Relaxed structures from a DFT study of these cases:
- N on O's site with added H near the interface of amorphous Al2O3 on amorphous InGaZn4O7
- N on O's site near the interface of amorphous Al2O3 on amorphous InGaZn4O7

They can include metastable forms and reference structures, such as a clean host or a free molecule. Learned potentials proposed many of the starting structures, and made any amorphous part.

A periodic cell (Al52Ga11In11NO154Zn44, net moment 1 μB), relaxed in r2SCAN:
273
Lattice="11 0 0 0 11 0 0 0 25.5228" pbc="T T T"
Al 3.613 1.341 0.05
Zn 3.56 4.384 0.049
Zn 0.547 1.317 0.208
O 5.512 3.884 0.17
O 8.56 7.745 0.168
Al 10.672 4.57 0.35
Zn 2.245 6.953 0.368
Zn 5.076 8.622 0.37
Ga 6.636 0.482 0.51
Zn 10.51 7.896 0.461
O 6.997 9.713 0.577
In 7.548 5.8 0.668
O 3.194 8.826 0.788
Zn 8.619 2.264 1.429
O 2.978 5.589 1.441
O 5.985 7.191 1.418
O 3.949 1.851 1.709
O 10.424 1.524 1.842
O 6.864 1.337 2.121
O 7.762 3.934 2.058
O 10.844 4.454 2.142
O 0.855 7.592 2.114
In 7.739 8.431 2.118
In 5.701 3.172 2.271
Zn 4.451 6.505 2.384
O 8.616 6.551 2.538
Zn 1.343 5.691 2.587
Zn 2.364 8.879 2.632
Zn 10.732 10.864 2.819
O 9.538 9.334 2.957
O 1.675 10.652 3.043
Ga 3.045 0.928 3.059
Zn 0.336 2.749 3.164
O 4.864 4.855 3.313
In 8.957 4.782 3.611
Zn 10.502 7.686 3.587
O 3.788 7.89 3.633
O 6.947 9.572 3.648
O 2.16 2.412 3.808
O 4.402 10.961 3.826
Zn 6.305 0.603 3.851
O 5.48 2.495 4.386
O 1.966 5.445 4.442
Zn 5.261 8.938 4.443
Ga 8.633 10.002 4.598
O 10.207 3.321 4.711
In 3.434 3.821 4.668
O 10.278 0.13 4.807
Zn 5.731 5.736 4.813
O 0.914 8.34 4.913
O 9.97 6.239 4.979
Zn 2.604 7.283 5.096
O 7.559 4.978 5.241
Zn 0.996 10.284 5.292
O 7.671 0.431 5.356
O 6.354 7.358 5.556
Zn 4.312 0.523 5.699
In 0.394 4.8 5.734
O 8.932 8.571 5.728
Zn 9.449 1.577 5.901
Ga 8.131 6.791 5.879
O 4.653 4.653 6.096
O 2.46 0.235 6.181
In 6.46 3.236 6.17
O 5.091 9.758 6.206
O 1.861 3.568 6.649
In 10.737 7.918 6.681
O 3.291 7.735 6.841
Zn 6.655 10.813 6.922
O 5.407 1.47 7.042
Zn 1.551 1.648 7.02
O 8.217 2.467 7.14
Zn 5.383 8.148 7.235
O 0.655 6.119 7.428
O 0.779 9.522 7.446
Zn 2.851 9.605 7.411
O 10.732 1.502 7.584
N 8.838 6.999 7.714
Zn 4.701 5.116 7.979
O 6.287 4.066 8.199
Zn 2.399 6.795 8.237
O 6.764 9.649 8.449
Zn 9.726 2.897 8.513
Ga 1.989 3.85 8.508
O 5.609 6.767 8.546
Zn 4.249 1.202 8.576
Zn 0.071 10.863 8.638
Zn 7.004 2.364 8.774
Zn 7.321 5.685 8.819
O 2.578 2.136 8.896
Zn 10.301 5.758 8.927
O 3.865 10.319 8.923
O 3.142 5.12 9.136
In 8.355 8.549 9.193
O 8.818 4.542 9.278
O 0.405 4.027 9.405
O 9.536 10.188 9.703
O 5.711 1.42 9.928
O 2.391 7.741 9.86
O 8.592 2.103 10.057
Zn 5.713 10.258 10.084
O 10.472 7.139 10.279
O 1.185 10.988 10.255
Zn 5.532 7.298 10.406
O 7.53 7.099 10.459
In 2.864 9.63 10.688
Ga 8.586 0.427 10.823
In 2.161 1.717 10.982
Ga 8.431 3.712 11.099
Ga 1.113 7.28 11.069
Zn 3.484 5.12 11.222
O 6.613 3.937 11.324
O 4.785 8.867 11.254
O 7.205 10.403 11.346
Ga 5.429 2.496 11.383
Zn 0.43 4.421 11.369
Zn 10.803 10.014 11.414
O 3.727 3.203 11.528
Zn 9 6.971 11.739
O 3.506 0.335 11.811
O 9.618 4.947 11.82
O 4.944 6.158 11.95
O 1.723 5.78 12.05
O 1.214 8.837 12.044
O 9.804 0.468 12.182
O 0.746 2.691 12.164
O 9.418 8.68 12.639
Zn 6.481 5.329 12.762
O 8.453 2.662 12.866
Zn 4.744 7.863 12.984
Zn 7.751 9.601 13.014
O 5.651 1.642 13.118
Ga 10.193 2.025 13.139
Al 4.14 0.543 13.413
O 8.017 6.249 13.598
Zn 0.026 8.599 13.686
Zn 9.675 5.294 13.781
O 3.016 7.542 13.873
Zn 4.317 3.279 14.037
Al 2.011 6.08 14.019
Ga 7.119 2.441 14.106
Zn 1.593 2.688 14.143
O 6.355 8.334 14.097
O 2.728 4.435 14.221
O 0.221 6.679 14.211
O 3.213 1.668 14.296
O 6.189 4.092 14.32
O 4.238 9.99 14.326
O 0.215 1.261 14.414
O 10.514 3.733 14.383
O 7.216 10.649 14.598
O 1.248 9.634 14.833
Al 2.867 8.928 14.939
Al 7.582 7.322 14.965
Al 5.797 9.769 15.25
Al 0.373 0.007 15.55
O 7.803 1.902 15.754
O 9.061 7.826 15.833
O 9.718 10.427 15.947
Al 8.135 0.194 15.968
Al 5.894 4.785 16.046
O 4.345 5.705 16.002
O 1.815 6.015 15.974
Al 0.178 6.721 16.042
O 4.593 3.257 16.141
Al 10.754 3.774 16.104
Al 2.962 4.443 16.135
O 1.491 3.259 16.248
O 6.825 6.381 16.223
O 5.327 0.165 16.547
O 10.101 5.42 16.576
O 3.191 8.421 16.587
O 6.376 8.907 16.696
O 7.391 4.159 16.973
Al 9.736 8.973 16.965
O 0.905 0.534 17.061
Al 4.832 1.791 17.09
O 0.336 8.198 17.063
O 9.848 2.863 17.239
Al 3.51 6.497 17.403
Al 1.614 2.001 17.523
Al 7.955 2.536 17.522
Al 8.54 5.378 17.529
O 7.737 0.029 17.716
Al 6.419 7.464 17.793
Al 1.926 8.658 17.827
O 3.283 1.539 17.93
O 3.062 4.731 17.922
Al 6.079 10.255 17.974
O 6.159 2.336 18.194
O 5.023 6.556 18.431
O 7.779 6.607 18.565
O 2.419 7.2 18.624
O 9.474 9.433 18.664
O 2.217 10.04 18.84
O 1.089 2.941 18.919
O 8.776 1.909 19.098
Al 10.193 3.077 19.099
O 9.168 4.58 19.083
O 5.975 8.825 19.074
Al 8.936 0.146 19.238
Al 3.325 0.352 19.25
O 5.085 0.138 19.324
Al 2.502 4.184 19.478
Al 5.734 3.092 19.713
O 6.449 4.687 20.048
O 3.933 3.1 20.098
O 1.128 5.293 20.069
Al 8.18 5.62 20.147
Al 5.186 5.927 20.076
O 0.723 8.41 20.145
Al 9.996 8.502 20.06
O 10.669 0.254 20.261
Al 2.017 6.96 20.334
Al 1.177 10.144 20.422
O 9.337 6.987 20.465
O 3.564 5.574 20.634
Al 5.033 8.641 20.567
O 7.75 10.804 20.553
O 2.441 0.424 20.793
Al 6.099 0.343 20.863
O 10.525 3.031 20.941
O 3.303 8.333 20.98
O 5.9 2.067 21.145
O 5.849 7.154 21.186
Al 0.564 4.362 21.427
O 9.513 9.183 21.643
Al 10.736 1.43 21.67
O 5.29 9.982 21.66
Al 4.249 2.626 21.843
O 2.18 3.756 22.049
O 8.366 5.539 22.022
O 1.825 6.634 22.143
Al 9.024 7.29 22.189
Al 8.399 10.48 22.226
O 0.944 10.063 22.364
O 9.227 1.125 22.524
Al 3.277 5.329 22.51
Al 2.343 0.315 22.586
O 3.955 1.143 22.773
O 4.707 4.077 22.813
Al 2.967 8.064 22.753
O 1.058 1.612 22.939
O 6.83 0.317 22.994
O 10.78 4.805 22.971
O 7.627 7.93 23.005
Al 5.968 7.212 23.082
O 4.204 6.821 23.161
Al 8.945 4.575 23.343
O 10.43 7.486 23.277
O 7.544 3.37 23.4
Al 10.61 9.302 23.381
Al 5.062 10.558 23.387
O 3.25 9.839 23.493
Al 7.893 1.652 23.555
Al 0.81 6.35 23.666
Al 1.637 3.256 23.78
O 8.958 9.942 23.895
Al 6.031 4.209 24
O 2.272 5.084 24.095
O 5.746 8.861 24.09
O 6.529 5.871 24.206
O 1.931 7.857 24.231
Al 7.699 8.878 24.556
O 3.017 2.729 24.763
Al 2.112 9.561 25.018
O 5.039 0.404 25.086
O 0.389 3.148 25.116
O 9.066 4.727 25.125
O 0.289 9.529 25.096
O 8.011 1.458 25.28
O 0.337 6.14 25.439
O 2.169 0.312 25.51

A periodic cell (Al52Ga11In11NO154Zn44, charge +1), relaxed in r2SCAN:
273
Lattice="11 0 0 0 11 0 0 0 25.5228" pbc="T T T"
O 2.182 0.312 0.031
Al 3.623 1.346 0.062
Zn 3.572 4.384 0.056
Zn 0.559 1.332 0.182
O 5.519 3.887 0.176
O 8.575 7.764 0.174
Zn 2.293 6.928 0.323
Al 10.685 4.587 0.358
Zn 5.09 8.637 0.372
Ga 6.651 0.5 0.504
Zn 10.532 7.91 0.462
O 7.009 9.731 0.579
In 7.567 5.829 0.669
O 3.205 8.821 0.79
Zn 8.63 2.296 1.417
O 5.999 7.216 1.44
O 2.996 5.598 1.453
O 3.966 1.857 1.724
O 10.438 1.552 1.83
O 6.878 1.356 2.118
O 7.776 3.964 2.064
O 0.853 7.613 2.135
In 7.755 8.461 2.116
O 10.855 4.475 2.156
In 5.721 3.194 2.265
Zn 4.465 6.514 2.392
Zn 1.353 5.722 2.586
O 8.629 6.587 2.554
Zn 2.375 8.871 2.616
Zn 10.736 10.886 2.766
O 9.556 9.365 2.945
Ga 3.05 0.945 3.061
O 1.683 10.652 3.074
Zn 0.331 2.769 3.169
O 4.875 4.865 3.333
In 8.956 4.816 3.626
Zn 10.499 7.699 3.594
O 6.962 9.631 3.647
O 3.805 7.904 3.65
Zn 6.309 0.626 3.845
O 2.16 2.418 3.821
O 4.398 10.982 3.863
O 5.522 2.495 4.377
Zn 5.301 8.928 4.429
O 1.986 5.476 4.451
Ga 8.668 10.034 4.582
O 10.201 3.332 4.729
In 3.427 3.844 4.662
O 10.3 0.173 4.784
Zn 5.737 5.758 4.832
O 0.93 8.361 4.943
O 9.988 6.26 4.98
Zn 2.619 7.318 5.119
Zn 1.044 10.31 5.167
O 7.557 5.008 5.257
O 7.709 0.472 5.367
O 6.339 7.386 5.587
Zn 4.289 0.5 5.731
In 0.403 4.823 5.729
O 8.934 8.608 5.698
Zn 9.455 1.598 5.893
Ga 8.131 6.837 5.933
In 6.466 3.246 6.15
O 4.664 4.637 6.104
O 2.436 0.206 6.211
O 5.157 9.779 6.182
O 1.855 3.557 6.637
In 10.706 7.927 6.68
O 3.338 7.788 6.878
Zn 6.686 10.847 6.922
O 5.397 1.472 7.043
Zn 1.524 1.645 7.01
O 8.206 2.469 7.153
Zn 5.375 8.215 7.272
O 0.7 6.15 7.4
Zn 2.731 9.605 7.488
O 10.701 1.494 7.582
O 0.748 9.474 7.551
N 8.848 6.888 7.74
Zn 4.707 5.115 7.978
O 6.311 4.086 8.194
Zn 2.397 6.795 8.235
O 6.709 9.604 8.428
Ga 1.984 3.846 8.495
O 5.636 6.765 8.509
Zn 4.232 1.204 8.584
Zn 9.743 2.889 8.554
Zn 0.022 10.862 8.655
Zn 7.007 2.381 8.793
Zn 7.39 5.681 8.76
O 2.546 2.117 8.886
Zn 10.239 5.776 8.864
O 3.854 10.31 8.934
O 3.148 5.109 9.12
In 8.371 8.495 9.105
O 8.795 4.47 9.337
O 0.381 4.041 9.36
O 9.485 10.159 9.694
O 5.703 1.415 9.916
O 2.417 7.721 9.872
O 8.573 2.061 10.059
Zn 5.698 10.238 10.086
O 10.477 7.096 10.288
O 1.156 10.97 10.267
O 7.531 7.096 10.434
Zn 5.548 7.264 10.396
In 2.848 9.61 10.712
Ga 8.555 0.395 10.823
In 2.146 1.704 10.987
Ga 8.409 3.678 11.122
Ga 1.115 7.254 11.06
Zn 3.478 5.101 11.234
O 4.792 8.842 11.234
O 6.59 3.911 11.337
Zn 0.397 4.424 11.335
Ga 5.409 2.474 11.392
Zn 10.771 9.977 11.412
O 7.155 10.404 11.362
O 3.705 3.182 11.488
Zn 8.994 6.95 11.72
O 3.505 0.317 11.803
O 9.596 4.925 11.835
O 4.948 6.151 11.934
O 1.72 5.755 12.039
O 1.2 8.819 12.032
O 0.715 2.689 12.131
O 9.78 0.439 12.175
O 9.415 8.68 12.614
Zn 6.482 5.313 12.768
O 8.443 2.63 12.864
Zn 4.753 7.848 12.988
Zn 7.742 9.586 13.018
O 5.635 1.631 13.124
Ga 10.188 2.006 13.126
Al 4.128 0.531 13.415
O 8.018 6.253 13.59
Zn 0.017 8.587 13.689
Zn 9.67 5.28 13.787
O 3.015 7.531 13.856
Al 2.004 6.068 14.011
Ga 7.113 2.425 14.113
Zn 1.578 2.7 14.135
Zn 4.32 3.258 14.075
O 6.36 8.335 14.09
O 2.735 4.427 14.21
O 0.21 6.672 14.193
O 3.191 1.662 14.277
O 6.194 4.083 14.324
O 4.237 9.979 14.325
O 0.23 1.235 14.377
O 10.512 3.712 14.382
O 7.217 10.653 14.592
O 1.248 9.618 14.824
Al 2.868 8.911 14.937
Al 7.586 7.321 14.966
Al 5.799 9.774 15.254
Al 0.378 -0.001 15.536
O 7.807 1.9 15.755
O 9.078 7.823 15.816
O 1.799 6.004 15.949
O 9.723 10.423 15.938
Al 8.14 0.191 15.968
O 4.342 5.699 16.001
Al 0.166 6.723 16.029
O 4.593 3.251 16.144
Al 10.754 3.772 16.106
Al 2.95 4.451 16.131
Al 5.9 4.784 16.052
O 1.491 3.257 16.241
O 6.815 6.385 16.215
O 5.33 0.164 16.546
O 10.098 5.415 16.566
O 3.193 8.405 16.584
O 6.398 8.91 16.692
O 0.908 0.542 17.044
O 7.397 4.161 16.977
Al 9.74 8.971 16.964
Al 4.838 1.788 17.1
O 0.34 8.193 17.059
O 9.851 2.862 17.243
Al 3.527 6.501 17.413
Al 1.62 2.004 17.522
Al 7.959 2.532 17.527
Al 8.556 5.366 17.541
O 7.744 0.036 17.716
Al 6.43 7.464 17.793
Al 1.928 8.652 17.829
O 3.286 1.539 17.931
O 3.057 4.738 17.917
Al 6.09 10.256 17.976
O 6.164 2.34 18.198
O 5.039 6.547 18.431
O 7.795 6.609 18.557
O 2.432 7.201 18.628
O 9.48 9.437 18.661
O 2.216 10.046 18.828
O 1.096 2.944 18.916
O 8.781 1.913 19.105
Al 10.201 3.076 19.107
O 9.181 4.582 19.092
O 5.976 8.824 19.069
Al 8.944 0.15 19.241
Al 3.331 0.35 19.248
O 5.092 0.141 19.321
Al 2.509 4.188 19.478
Al 5.745 3.101 19.717
O 3.942 3.112 20.098
O 6.463 4.695 20.053
O 1.14 5.295 20.072
Al 5.198 5.934 20.084
O 0.73 8.413 20.14
Al 10.002 8.506 20.059
Al 8.19 5.625 20.154
O 10.676 0.26 20.26
Al 2.026 6.963 20.337
Al 1.182 10.147 20.42
O 9.341 6.994 20.468
O 3.574 5.584 20.639
Al 5.041 8.65 20.57
O 7.754 10.807 20.553
O 2.448 0.426 20.789
Al 6.105 0.351 20.862
O 10.54 3.034 20.946
O 3.308 8.344 20.979
O 5.907 2.075 21.146
O 5.858 7.164 21.191
Al 0.575 4.369 21.432
O 9.52 9.189 21.642
Al 10.747 1.433 21.674
O 5.296 9.992 21.662
Al 4.259 2.638 21.846
O 8.374 5.549 22.03
O 2.191 3.766 22.06
O 1.833 6.641 22.147
Al 9.03 7.301 22.192
Al 8.407 10.488 22.225
O 0.953 10.069 22.361
O 9.234 1.133 22.521
Al 3.289 5.341 22.515
Al 2.353 0.321 22.582
O 3.962 1.154 22.774
O 4.716 4.088 22.82
Al 2.972 8.079 22.751
O 6.838 0.327 22.999
O 1.068 1.614 22.951
O 10.793 4.817 22.976
O 7.635 7.939 23.012
Al 5.975 7.225 23.088
O 4.21 6.838 23.167
Al 8.958 4.586 23.349
O 10.434 7.497 23.284
O 7.555 3.384 23.408
Al 10.618 9.313 23.381
Al 5.071 10.573 23.389
O 3.256 9.855 23.501
Al 7.902 1.664 23.552
Al 0.812 6.362 23.663
Al 1.648 3.266 23.785
O 8.969 9.954 23.895
Al 6.042 4.221 24.006
O 2.289 5.099 24.108
O 5.756 8.875 24.095
O 6.531 5.886 24.223
O 1.934 7.873 24.228
Al 7.71 8.893 24.556
O 3.019 2.731 24.778
Al 2.122 9.57 25.025
O 5.05 0.416 25.092
O 0.397 3.167 25.118
O 9.079 4.745 25.134
O 0.298 9.547 25.1
O 8.028 1.474 25.278
O 0.356 6.154 25.447

A periodic cell (Al52Ga11In11NO154Zn44, charge -1), relaxed in r2SCAN:
273
Lattice="11 0 0 0 11 0 0 0 25.5228" pbc="T T T"
Al 3.625 1.359 0.028
Zn 3.559 4.412 0.058
O 8.56 7.745 0.146
Zn 0.56 1.331 0.217
O 5.525 3.914 0.167
Al 10.681 4.581 0.359
Zn 2.202 6.998 0.419
Zn 5.072 8.626 0.362
Ga 6.641 0.488 0.515
Zn 10.5 7.917 0.497
O 7 9.721 0.555
In 7.551 5.799 0.675
O 3.198 8.855 0.785
Zn 8.625 2.274 1.438
O 2.971 5.61 1.44
O 5.975 7.197 1.399
O 3.962 1.864 1.687
O 10.429 1.543 1.827
O 6.865 1.346 2.119
O 7.784 3.942 2.076
O 10.86 4.463 2.145
O 0.866 7.605 2.115
In 7.735 8.435 2.099
In 5.722 3.193 2.263
Zn 4.441 6.528 2.385
O 8.593 6.556 2.513
Zn 1.343 5.703 2.625
Zn 2.365 8.908 2.65
Zn 10.762 10.871 2.797
O 9.545 9.369 2.857
O 1.691 10.696 2.916
Ga 3.046 0.955 3.04
Zn 0.334 2.753 3.166
O 4.879 4.875 3.291
In 8.975 4.821 3.64
Zn 10.486 7.734 3.607
O 3.787 7.917 3.629
O 6.927 9.607 3.592
O 2.171 2.434 3.797
O 4.382 0.004 3.851
Zn 6.28 0.64 3.867
O 5.514 2.542 4.369
O 2.037 5.443 4.444
Zn 5.279 8.947 4.441
Ga 8.62 10.019 4.524
O 10.205 3.288 4.717
In 3.476 3.813 4.666
O 10.265 0.136 4.772
Zn 5.739 5.743 4.793
O 10.126 6.184 4.887
O 0.923 8.363 4.912
Zn 2.599 7.302 5.096
O 7.677 0.437 5.33
O 7.577 5.054 5.26
Zn 0.887 10.26 5.411
O 8.963 8.496 5.482
O 6.271 7.389 5.552
Zn 4.249 0.47 5.74
In 0.449 4.764 5.716
Zn 9.44 1.597 5.877
Ga 8.032 6.875 5.96
O 4.676 4.666 6.1
O 2.402 0.193 6.226
In 6.463 3.255 6.185
O 5.145 9.781 6.197
O 1.9 3.534 6.647
In 10.668 7.82 6.643
O 3.258 7.774 6.851
Zn 6.666 10.868 6.921
O 5.365 1.492 7.012
Zn 1.543 1.64 7.069
O 8.196 2.448 7.14
Zn 5.288 8.177 7.236
O 0.7 6.081 7.404
O 0.662 9.479 7.44
Zn 2.721 9.586 7.486
O 10.709 1.477 7.587
N 8.853 6.912 7.702
Zn 4.735 5.149 7.985
O 6.309 4.087 8.207
Zn 2.384 6.774 8.231
Zn 9.725 2.869 8.544
Ga 2.003 3.858 8.505
O 5.62 6.81 8.527
O 6.805 9.76 8.483
Zn 4.252 1.183 8.57
Zn 0.007 10.84 8.651
Zn 7.021 2.389 8.808
Zn 7.407 5.689 8.768
O 2.586 2.134 8.903
Zn 10.226 5.753 8.87
O 3.844 10.304 8.913
O 3.169 5.115 9.139
In 8.358 8.51 9.055
O 0.422 4.005 9.399
O 8.812 4.443 9.367
O 9.516 10.12 9.744
O 2.403 7.743 9.845
O 5.693 1.421 9.925
O 8.578 2.029 10.079
Zn 5.739 10.26 10.107
O 1.177 10.969 10.238
O 10.51 7.068 10.289
O 7.553 7.124 10.431
Zn 5.569 7.296 10.397
In 2.872 9.625 10.694
Ga 8.572 0.37 10.848
In 2.14 1.711 10.97
Ga 8.437 3.678 11.104
Ga 1.139 7.255 11.059
Zn 3.503 5.107 11.217
O 4.792 8.861 11.25
Zn 0.406 4.433 11.338
Ga 5.419 2.474 11.394
O 6.616 3.895 11.368
Zn 10.801 9.964 11.396
O 7.149 10.459 11.447
O 3.72 3.191 11.551
Zn 9.021 6.958 11.695
O 3.484 0.334 11.823
O 9.608 4.934 11.857
O 4.964 6.152 11.941
O 1.226 8.813 12.042
O 1.744 5.764 12.06
O 9.821 0.423 12.19
O 0.734 2.693 12.155
O 9.42 8.646 12.655
Zn 6.499 5.318 12.762
O 8.47 2.635 12.889
Zn 4.755 7.854 12.972
Zn 7.763 9.573 13.032
O 5.633 1.64 13.145
Ga 10.202 1.989 13.119
Al 4.12 0.548 13.425
O 8.013 6.241 13.621
Zn 0.037 8.59 13.682
Zn 9.68 5.299 13.79
O 3.033 7.539 13.879
Zn 4.317 3.27 14.029
Al 2.026 6.077 14.01
Ga 7.122 2.432 14.11
Zn 1.579 2.717 14.132
O 6.347 8.328 14.111
O 2.742 4.439 14.237
O 0.246 6.681 14.236
O 3.19 1.672 14.307
O 6.197 4.084 14.33
O 4.237 9.997 14.335
O 0.213 1.275 14.428
O 10.55 3.755 14.396
O 7.226 10.637 14.617
O 1.254 9.637 14.828
Al 2.873 8.93 14.938
Al 7.581 7.32 14.971
Al 5.797 9.769 15.252
Al 0.386 0.012 15.549
O 7.805 1.899 15.766
O 9.042 7.843 15.849
Al 8.145 0.193 15.977
Al 5.906 4.782 16.046
O 4.362 5.703 16.011
O 1.85 6.023 16.001
O 9.732 10.437 15.958
O 4.596 3.254 16.146
Al 10.768 3.785 16.113
Al 2.982 4.435 16.143
Al 0.214 6.717 16.059
O 6.84 6.379 16.242
O 1.502 3.268 16.264
O 5.329 0.171 16.554
O 10.116 5.434 16.596
O 3.194 8.432 16.589
O 6.351 8.905 16.704
O 7.402 4.162 16.976
Al 9.744 8.977 16.966
O 0.926 0.533 17.061
Al 4.838 1.793 17.097
O 0.345 8.204 17.066
O 9.859 2.87 17.242
Al 3.502 6.498 17.397
Al 1.623 2.005 17.528
Al 7.965 2.543 17.523
Al 8.538 5.395 17.526
O 7.742 0.017 17.722
Al 6.417 7.468 17.799
Al 1.935 8.671 17.831
O 3.291 1.545 17.942
O 3.077 4.728 17.934
Al 6.08 10.255 17.977
O 6.167 2.34 18.199
O 5.017 6.57 18.436
O 7.777 6.613 18.578
O 2.419 7.207 18.625
O 9.49 9.438 18.668
O 1.095 2.941 18.928
O 2.227 10.047 18.851
O 8.785 1.91 19.094
Al 10.198 3.084 19.1
O 9.166 4.584 19.082
O 5.988 8.832 19.084
Al 8.943 0.147 19.237
O 5.093 0.144 19.329
Al 3.333 0.359 19.262
Al 2.508 4.188 19.488
Al 5.739 3.096 19.716
O 6.45 4.691 20.048
O 3.94 3.1 20.105
O 1.13 5.301 20.068
Al 8.185 5.627 20.149
Al 5.187 5.931 20.074
Al 10.008 8.506 20.062
O 0.734 8.419 20.153
O 10.679 0.265 20.265
Al 2.024 6.967 20.335
Al 1.184 10.153 20.434
O 9.353 6.989 20.463
O 3.566 5.577 20.633
Al 5.04 8.643 20.569
O 7.76 10.81 20.554
O 2.45 0.428 20.805
Al 6.11 0.346 20.869
O 10.524 3.043 20.941
O 3.312 8.334 20.98
O 5.909 2.072 21.148
O 5.854 7.155 21.183
Al 0.564 4.375 21.428
O 9.521 9.19 21.637
Al 10.742 1.444 21.671
O 5.297 9.986 21.659
Al 4.26 2.63 21.849
O 2.182 3.769 22.042
O 8.371 5.549 22.021
O 1.831 6.643 22.143
Al 9.034 7.299 22.186
Al 8.411 10.486 22.225
O 0.946 10.077 22.374
O 9.232 1.135 22.523
Al 3.279 5.335 22.511
Al 2.345 0.326 22.604
O 3.962 1.15 22.778
O 4.714 4.085 22.809
Al 2.976 8.065 22.757
O 1.064 1.631 22.932
O 6.838 0.322 22.987
O 10.781 4.817 22.97
O 7.632 7.948 22.987
Al 5.977 7.217 23.077
O 4.213 6.821 23.158
Al 8.948 4.587 23.349
O 10.44 7.495 23.27
O 7.548 3.378 23.394
Al 10.619 9.307 23.393
Al 5.069 10.557 23.387
O 3.261 9.837 23.482
Al 7.897 1.659 23.556
Al 0.82 6.362 23.676
Al 1.645 3.274 23.781
O 8.967 9.95 23.892
Al 6.038 4.222 23.996
O 2.269 5.095 24.089
O 5.748 8.861 24.08
O 6.55 5.88 24.191
O 1.942 7.862 24.235
Al 7.703 8.884 24.548
O 3.04 2.759 24.751
Al 2.119 9.571 25.012
O 5.05 0.411 25.077
O 0.405 3.165 25.117
O 9.071 4.724 25.129
O 0.297 9.531 25.102
O 8.011 1.47 25.279
O 2.176 0.34 25.43
O 0.328 6.156 25.439
